Relaxed structures: Fm-3m BaTe(100) on P42/mmc PtS(101)

2 cells of BaTe(100) on 2 of PtS(101), with [010] along [010]; the film is strained by +0.3% and −1.0% in the plane and +0.4% along its normal. The learned potential PET-MAD placed the film on the substrate, for up to three pairs of terminations. DFT then relaxed up to 6 Å on each side of the interface, with the rest of the substrate held and the rest of the film rigid, and the same atoms of each slab alone.

The interface (12 Ba, 32 Pt, 32 S and 12 Te atoms), relaxed in r2SCAN+rVV10:
88
Lattice="6.9529 0 0 0 7.0396 0 0 0 56" pbc="T T F"
S 0 3.448 6.737
S 3.476 3.448 6.737
Pt 1.737 2.14 7.529
Pt 5.214 2.14 7.529
Pt 0.003 5.553 7.545
Pt 3.479 5.553 7.545
S 0.001 0.762 8.193
S 3.477 0.762 8.193
S 0.002 5.122 9.748
S 3.478 5.122 9.748
Pt 0 0.27 10.467
Pt 3.477 0.27 10.467
Pt 1.74 3.781 10.463
Pt 5.217 3.781 10.463
S 0.002 2.452 11.224
S 3.478 2.452 11.224
S 0 6.826 12.73
S 3.476 6.826 12.73
Pt 0 1.975 13.485
Pt 3.476 1.975 13.485
Pt 1.738 5.495 13.485
Pt 5.215 5.495 13.485
S 0 4.164 14.241
S 3.476 4.164 14.241
S 0 1.503 15.753
S 3.476 1.503 15.753
Pt 1.738 0.172 16.508
Pt 5.215 0.172 16.508
Pt 0 3.692 16.508
Pt 3.476 3.692 16.508
S 0 5.881 17.264
S 3.476 5.881 17.264
S 0 3.22 18.776
S 3.476 3.22 18.776
Pt 1.738 1.889 19.531
Pt 5.215 1.889 19.531
Pt 0 5.409 19.531
Pt 3.476 5.409 19.531
S 0 0.558 20.287
S 3.476 0.558 20.287
S 0 4.937 21.799
S 3.476 4.937 21.799
Pt 0 0.086 22.554
Pt 3.476 0.086 22.554
Pt 1.738 3.606 22.554
Pt 5.215 3.606 22.554
S 0 2.275 23.31
S 3.476 2.275 23.31
S 0.01 6.655 24.827
S 3.467 6.655 24.827
Pt 0.003 1.809 25.579
Pt 3.474 1.809 25.579
Pt 1.738 5.317 25.625
Pt 5.215 5.339 25.613
S 3.509 3.981 26.358
S 6.92 3.981 26.358
S 0.03 1.301 27.821
S 3.447 1.301 27.821
Pt 1.739 6.938 28.426
Pt 5.215 6.966 28.429
Pt 0.236 3.499 28.61
Pt 3.241 3.499 28.61
S 3.485 5.666 29.288
S 6.945 5.666 29.288
Te 1.738 3.063 30.851
Ba 5.214 3.824 31.437
Ba 1.737 6.839 31.757
Te 5.214 0.39 32.047
Te 5.212 3.65 35.189
Te 1.736 0.017 35.294
Ba 5.212 0.107 35.317
Ba 1.735 3.54 35.296
Ba 1.735 0.073 38.787
Te 5.211 0.073 38.787
Te 1.735 3.593 38.787
Ba 5.211 3.593 38.787
Te 1.735 0.073 42.309
Ba 5.211 0.073 42.309
Ba 1.735 3.593 42.309
Te 5.211 3.593 42.309
Ba 1.738 0.076 45.834
Te 5.215 0.077 45.812
Te 1.739 3.597 45.812
Ba 5.214 3.596 45.834
Ba 5.213 0.075 49.235
Ba 1.737 3.595 49.235
Te 1.739 0.078 49.316
Te 5.215 3.597 49.316

The strained slab of Fm-3m BaTe(100) alone (12 Ba and 12 Te atoms), relaxed in r2SCAN+rVV10:
24
Lattice="6.9529 0 0 0 7.0396 0 0 0 30.72" pbc="T T F"
Te 5.212 0.071 6.592
Te 1.735 3.592 6.59
Ba 1.734 0.07 6.672
Ba 5.21 3.589 6.672
Te 1.731 0.067 10.098
Ba 5.207 0.063 10.075
Ba 1.73 3.585 10.074
Te 5.207 3.587 10.098
Ba 1.731 0.066 13.601
Te 5.208 0.066 13.601
Te 1.731 3.586 13.601
Ba 5.208 3.586 13.601
Te 1.731 0.066 17.123
Ba 5.208 0.066 17.123
Ba 1.731 3.586 17.123
Te 5.208 3.586 17.123
Ba 1.734 0.07 20.648
Te 5.212 0.07 20.626
Te 1.735 3.59 20.626
Ba 5.211 3.589 20.648
Ba 5.21 0.069 24.049
Ba 1.734 3.588 24.049
Te 1.735 0.071 24.13
Te 5.212 3.591 24.13
